Relaxed structures: MgTe/CdSe0.125Te0.875 on CdTe(110)

Each layer is strained to the substrate's lattice, and an alloy is one quasirandom cell.

Bulk CdSe0.125Te0.875, strained in its (110) plane (16 Cd, 2 Se and 14 Te atoms), relaxed in r2SCAN+rVV10:
32
Lattice="9.232 0 0 0 13.056 0 0 0 9.0903" pbc="T T T"
Cd 4.608 0.018 1.143
Cd 0.004 6.514 1.135
Cd 4.61 6.49 1.145
Cd 0.009 0.106 1.233
Te 2.293 4.866 1.156
Te 6.937 4.874 1.16
Te 2.285 11.468 1.15
Te 6.946 11.464 1.151
Se 0.024 1.673 3.423
Te 4.597 1.682 3.424
Cd 7.021 3.168 3.417
Te 0.013 8.139 3.432
Te 4.602 8.136 3.432
Cd 2.309 9.782 3.408
Cd 6.923 9.761 3.418
Cd 2.217 3.256 3.5
Cd 0 0.085 5.586
Se 2.294 4.872 5.657
Te 6.937 4.886 5.659
Cd 0.096 6.425 5.681
Cd 4.52 6.406 5.673
Te 2.285 11.464 5.668
Te 6.948 11.461 5.668
Cd 4.618 13.05 5.677
Te 0.022 1.663 7.941
Te 4.592 1.672 7.941
Cd 2.301 3.342 7.856
Cd 6.928 3.253 7.949
Te 0.013 8.142 7.93
Te 4.601 8.138 7.932
Cd 6.932 9.783 7.946
Cd 2.299 9.804 7.956

A superlattice of the two layers (32 Cd, 32 Mg, 4 Se and 60 Te atoms), relaxed in r2SCAN:
128
Lattice="9.232 0 0 0 13.056 0 0 0 36.2431" pbc="T T T"
Mg 0.004 -0.001 1.132
Mg 4.613 -0.001 1.161
Te 2.31 4.941 1.153
Te 6.922 4.945 1.201
Mg 0.002 6.519 1.181
Mg 4.614 6.529 1.164
Te 2.309 11.466 1.189
Te 6.924 11.461 1.157
Te -0.001 1.654 3.389
Te 4.617 1.657 3.409
Mg 2.308 3.255 3.387
Mg 6.924 3.256 3.417
Te 4.618 8.193 3.408
Te 9.231 8.194 3.415
Mg 2.308 9.787 3.418
Mg 6.924 9.793 3.405
Te 2.308 4.916 5.643
Mg 0.001 13.055 5.649
Te 6.924 4.921 5.663
Mg 0 6.522 5.656
Mg 4.616 6.523 5.653
Te 2.307 11.452 5.663
Te 6.925 11.452 5.657
Mg 4.616 13.052 5.657
Te 0.001 1.654 7.906
Te 4.615 1.657 7.905
Mg 2.308 3.26 7.901
Mg 6.924 3.257 7.909
Te 0 8.183 7.906
Te 4.616 8.182 7.906
Mg 2.308 9.786 7.909
Mg 6.924 9.786 7.906
Te 2.308 4.916 10.156
Te 6.924 4.919 10.157
Mg 0 6.52 10.154
Mg 4.616 6.521 10.157
Te 2.307 11.449 10.157
Te 6.925 11.448 10.157
Mg 0 13.053 10.162
Mg 4.616 13.05 10.154
Te 0 1.654 12.42
Te 4.615 1.658 12.4
Mg 2.308 3.261 12.414
Mg 6.924 3.259 12.406
Te 0 8.185 12.399
Te 4.616 8.185 12.405
Mg 2.307 9.787 12.406
Mg 6.924 9.787 12.409
Te 6.922 4.93 14.647
Mg 0 6.524 14.647
Mg 4.615 13.046 14.643
Te 2.309 4.927 14.666
Mg 4.616 6.531 14.661
Te 2.309 11.449 14.653
Te 6.923 11.449 14.66
Mg 0 13.045 14.673
Te 4.616 1.672 16.864
Te 9.231 1.669 16.912
Mg 2.306 3.251 16.907
Mg 6.925 3.252 16.879
Te 4.618 8.206 16.902
Te 9.229 8.212 16.87
Mg 2.305 9.796 16.905
Mg 6.927 9.805 16.921
Cd 0 6.511 19.141
Cd 4.612 0.007 19.171
Te 2.29 4.841 19.196
Te 6.938 4.844 19.15
Cd 4.612 6.477 19.168
Te 2.284 11.447 19.156
Te 6.949 11.447 19.188
Cd 0.007 0.096 19.287
Cd 7.02 3.166 21.446
Cd 2.309 9.774 21.434
Se 0.023 1.666 21.479
Te 4.597 1.671 21.46
Te 0.014 8.119 21.462
Te 4.6 8.115 21.469
Cd 6.921 9.745 21.458
Cd 2.217 3.252 21.555
Cd 9.23 0.071 23.642
Se 2.293 4.862 23.719
Te 6.936 4.874 23.703
Cd 0.095 6.417 23.73
Cd 4.518 6.396 23.724
Te 2.286 11.447 23.71
Te 6.946 11.444 23.717
Cd 4.618 13.039 23.722
Cd 2.3 3.33 25.922
Te 0.02 1.65 26
Te 4.593 1.657 25.999
Cd 6.927 3.246 26.004
Te 0.013 8.131 25.988
Te 4.602 8.126 25.99
Cd 2.3 9.796 26.011
Cd 6.931 9.773 26.005
Cd 4.609 0.009 28.304
Te 2.293 4.857 28.313
Te 6.936 4.862 28.317
Cd 0.002 6.508 28.294
Cd 4.611 6.483 28.302
Te 2.287 11.453 28.307
Te 6.945 11.45 28.307
Cd 0.009 0.092 28.385
Se 0.023 1.661 30.577
Te 4.599 1.667 30.597
Cd 7.022 3.16 30.586
Te 0.013 8.126 30.605
Te 4.603 8.122 30.598
Cd 2.31 9.772 30.575
Cd 6.922 9.751 30.582
Cd 2.218 3.243 30.658
Cd 0 0.08 32.748
Se 2.292 4.856 32.823
Te 6.938 4.866 32.844
Cd 4.519 6.389 32.844
Te 6.949 11.448 32.84
Te 2.285 11.451 32.846
Cd 0.096 6.416 32.867
Cd 4.619 13.045 32.865
Cd 2.305 3.342 35.041
Te 0.024 1.647 35.111
Te 0.017 8.11 35.145
Te 4.601 8.111 35.114
Cd 2.303 9.788 35.141
Cd 6.93 9.756 35.115
Te 4.591 1.651 35.159
Cd 6.926 3.254 35.159
